Relaxed surfaces of ZnZrO3 (R-3)

Miller indices refer to the conventional cell with roughly a = 5.3 Å, c = 14.2 Å. A slab's termination, or an adsorbate's site, needn't be the most stable one. Unless it was free, the lattice is the bulk crystal's, which may come from another functional.

A (0001) slab with F added as an adsorbate (1 F, 36 O, 12 Zn and 12 Zr atoms, net moment 1 μB), relaxed in r2SCAN with the first 30 atoms held:
61
Lattice="0 9.2916 0 -8.0468 4.6458 0 0 0 23.5672" pbc="T T F"
Zn 0 0 6.89
Zn -2.682 4.646 6.89
Zn -5.365 9.292 6.89
O -1.02 1.566 7.067
O -3.529 2.98 7.067
O -6.181 4.746 7.067
O -0.816 4.746 7.067
O -3.702 6.212 7.067
O -6.211 7.625 7.067
O -0.847 7.625 7.067
O -3.498 9.392 7.067
O -6.384 10.858 7.067
Zr -5.365 3.097 7.876
Zr 0 3.097 7.876
Zr -2.682 7.743 7.876
Zr -2.682 1.549 8.438
Zr -5.365 6.194 8.438
Zr 0 6.194 8.438
O -1.642 3.085 9.324
O -4.554 4.525 9.324
O -7.215 6.327 9.324
O -1.851 6.327 9.324
O -4.324 7.731 9.324
O -7.236 9.171 9.324
O -1.872 9.171 9.324
O -4.533 10.973 9.324
O -7.007 12.377 9.324
Zn 0 0 10.185
Zn -2.682 4.646 10.185
Zn -5.365 9.292 10.185
Zn -5.354 3.108 10.928
Zn -0.007 3.094 10.893
Zn -2.69 7.75 10.894
O -0.832 1.412 11.74
O -3.462 3.229 11.7
O -6.429 4.682 11.698
O -1.05 4.66 11.728
O -3.519 6.076 11.74
O -6.181 7.878 11.728
O -0.814 7.865 11.733
O -3.722 9.308 11.741
O -6.206 10.689 11.692
Zr -2.693 1.562 12.643
Zr -5.368 6.208 12.638
Zr -0.01 6.186 12.605
Zr -8.037 4.648 13.178
Zr -2.71 4.646 13.196
Zr -5.368 9.321 13.195
O -4.565 4.732 13.919
O -4.374 10.879 13.926
O -7.114 12.283 13.907
O -1.866 3.008 13.988
O -7.041 6.188 13.987
O -1.661 6.191 13.977
O -4.557 7.66 13.991
O -7.213 9.417 13.985
O -1.822 9.401 13.991
Zn -0.006 3.107 14.222
Zn -2.694 7.748 14.209
Zn -5.364 3.108 14.702
F -4.946 3.137 16.449

A (0001) slab with F added as an adsorbate (1 F, 36 O, 12 Zn and 12 Zr atoms, net moment 1 μB), relaxed in r2SCAN with the first 30 atoms held:
61
Lattice="0 9.2916 0 -8.0468 4.6458 0 0 0 23.5672" pbc="T T F"
Zn 0 0 6.89
Zn -2.682 4.646 6.89
Zn -5.365 9.292 6.89
O -1.02 1.566 7.067
O -3.529 2.98 7.067
O -6.181 4.746 7.067
O -0.816 4.746 7.067
O -3.702 6.212 7.067
O -6.211 7.625 7.067
O -0.847 7.625 7.067
O -3.498 9.392 7.067
O -6.384 10.858 7.067
Zr -5.365 3.097 7.876
Zr 0 3.097 7.876
Zr -2.682 7.743 7.876
Zr -2.682 1.549 8.438
Zr -5.365 6.194 8.438
Zr 0 6.194 8.438
O -1.642 3.085 9.324
O -4.554 4.525 9.324
O -7.215 6.327 9.324
O -1.851 6.327 9.324
O -4.324 7.731 9.324
O -7.236 9.171 9.324
O -1.872 9.171 9.324
O -4.533 10.973 9.324
O -7.007 12.377 9.324
Zn 0 0 10.185
Zn -2.682 4.646 10.185
Zn -5.365 9.292 10.185
Zn -5.345 3.175 10.92
Zn -8.044 7.66 10.884
Zn -2.71 7.817 10.892
O -6.209 10.726 11.624
O -1.122 4.546 11.658
O -6.4 4.749 11.712
O -3.514 6.099 11.735
O -0.834 7.912 11.728
O -6.161 7.966 11.686
O -0.805 1.396 11.814
O -3.511 3.202 11.794
O -3.735 9.369 11.789
Zr -0.138 6.126 12.402
Zr -5.385 6.304 12.594
Zr -2.62 1.538 12.712
Zr -2.766 4.643 13.192
Zr -5.4 9.429 13.236
Zr -7.913 4.578 13.314
O -6.848 12.037 13.395
O -1.638 6.214 13.877
O -7.031 6.285 13.9
O -7.287 9.444 13.888
O -4.546 4.862 14.017
O -4.577 7.752 13.983
O -1.754 9.377 14.02
O -1.916 3.043 14.065
Zn -2.707 7.758 14.129
O -4.34 10.88 14.103
Zn -0.051 3.138 14.157
Zn -5.323 3.196 14.515
F -7.089 13.298 15.258

A (0001) slab (36 O, 12 Zn and 12 Zr atoms), relaxed in r2SCAN with the first 30 atoms held:
60
Lattice="0 9.2916 0 -8.0468 4.6458 0 0 0 23.5672" pbc="T T F"
Zn 0 0 6.89
Zn -2.682 4.646 6.89
Zn -5.365 9.292 6.89
O -1.02 1.566 7.067
O -3.529 2.98 7.067
O -6.181 4.746 7.067
O -0.816 4.746 7.067
O -3.702 6.212 7.067
O -6.211 7.625 7.067
O -0.847 7.625 7.067
O -3.498 9.392 7.067
O -6.384 10.858 7.067
Zr -5.365 3.097 7.876
Zr 0 3.097 7.876
Zr -2.682 7.743 7.876
Zr -2.682 1.549 8.438
Zr -5.365 6.194 8.438
Zr 0 6.194 8.438
O -1.642 3.085 9.324
O -4.554 4.525 9.324
O -7.215 6.327 9.324
O -1.851 6.327 9.324
O -4.324 7.731 9.324
O -7.236 9.171 9.324
O -1.872 9.171 9.324
O -4.533 10.973 9.324
O -7.007 12.377 9.324
Zn 0 0 10.185
Zn -2.682 4.646 10.185
Zn -5.365 9.292 10.185
Zn -5.341 3.084 10.885
Zn -8.025 7.73 10.884
Zn -2.659 7.729 10.886
O -0.802 1.393 11.741
O -3.469 3.196 11.749
O -6.371 4.641 11.748
O -1.007 4.639 11.749
O -3.483 6.039 11.741
O -0.785 7.841 11.748
O -3.689 9.285 11.749
O -6.166 10.684 11.74
O -6.15 7.841 11.75
Zr -5.333 6.174 12.634
Zr -8.015 10.819 12.634
Zr -2.652 10.82 12.634
Zr -2.649 4.624 13.195
Zr -5.331 9.27 13.195
Zr -8.014 13.916 13.194
O -1.831 2.976 14.002
O -4.482 4.746 14.008
O -6.996 6.154 14.007
O -1.631 6.155 14.005
O -4.514 7.623 14.004
O -7.165 9.391 14.006
O -1.802 9.39 14.005
O -4.313 10.802 14.005
O -7.193 12.27 13.999
Zn -5.327 3.079 14.188
Zn -8.01 7.723 14.186
Zn -2.647 7.723 14.185
